Relaxed point defects in Pd4GaIn3Sb4 (P-43m)

Each is one defect in a periodic cell, named by the atoms that it adds and removes. Nearby atoms may have rearranged, and its site needn't be the most stable one. Unless it was free, the lattice is the bulk crystal's, which may come from another functional.

One interstitial H atom (Ga4HIn12Pd16Sb16), relaxed in r2SCAN with the lattice free:
49
Lattice="-6.4404 -6.4406 -6.5436 -6.337 -6.3374 6.3373 -6.4405 6.5435 6.4406" pbc="T T T"
Pd -8.004 -4.794 -1.708
Pd -11.307 -1.496 -1.659
Pd -4.909 -1.516 -1.59
Ga -12.772 -6.34 -0.162
Sb -9.689 -6.387 -0.115
Sb -6.444 -3.17 -0.054
In -9.624 -3.133 -0.116
Sb -9.686 0.05 -0.066
Sb -3.246 0.004 -0.009
Pd -14.332 -7.866 1.364
Pd -11.279 -4.767 1.434
Pd -7.965 -1.455 1.467
Pd -11.349 1.631 1.454
Pd -4.866 1.598 1.537
In -12.766 -9.514 3.012
Sb -12.827 -6.333 3.085
In -9.593 -6.317 3.095
In -12.823 -3.084 3.071
Sb -9.616 -3.134 3.118
In -6.383 -3.133 3.125
Sb -12.885 0.095 3.108
In -9.613 0.111 3.115
Sb -6.433 0.05 3.188
In -3.183 0.054 3.175
Sb -9.733 3.247 3.235
In -6.417 3.284 3.198
Sb -3.233 3.261 3.221
Pd -14.373 -4.74 4.705
Pd -11.231 -1.465 4.732
Pd -7.932 -4.767 4.781
Pd -4.839 -1.496 4.808
Pd -7.953 1.631 4.851
Ga -12.542 0.438 6.044
Ga -12.776 -6.232 6.278
In -16.033 -3.053 6.255
Sb -12.824 -3.149 6.325
In -9.57 -3.084 6.325
Sb -6.386 -3.147 6.375
Sb -9.607 0.095 6.387
Sb -6.433 3.294 6.432
In -9.613 3.367 6.371
H -13.513 -0.533 7.015
Pd -11.231 1.75 7.947
Pd -7.966 5.015 7.937
Pd -14.5 -1.52 8.002
Sb -12.824 0.156 9.631
In -9.57 0.157 9.566
Sb -9.616 3.364 9.616
Ga -12.776 0.204 12.714
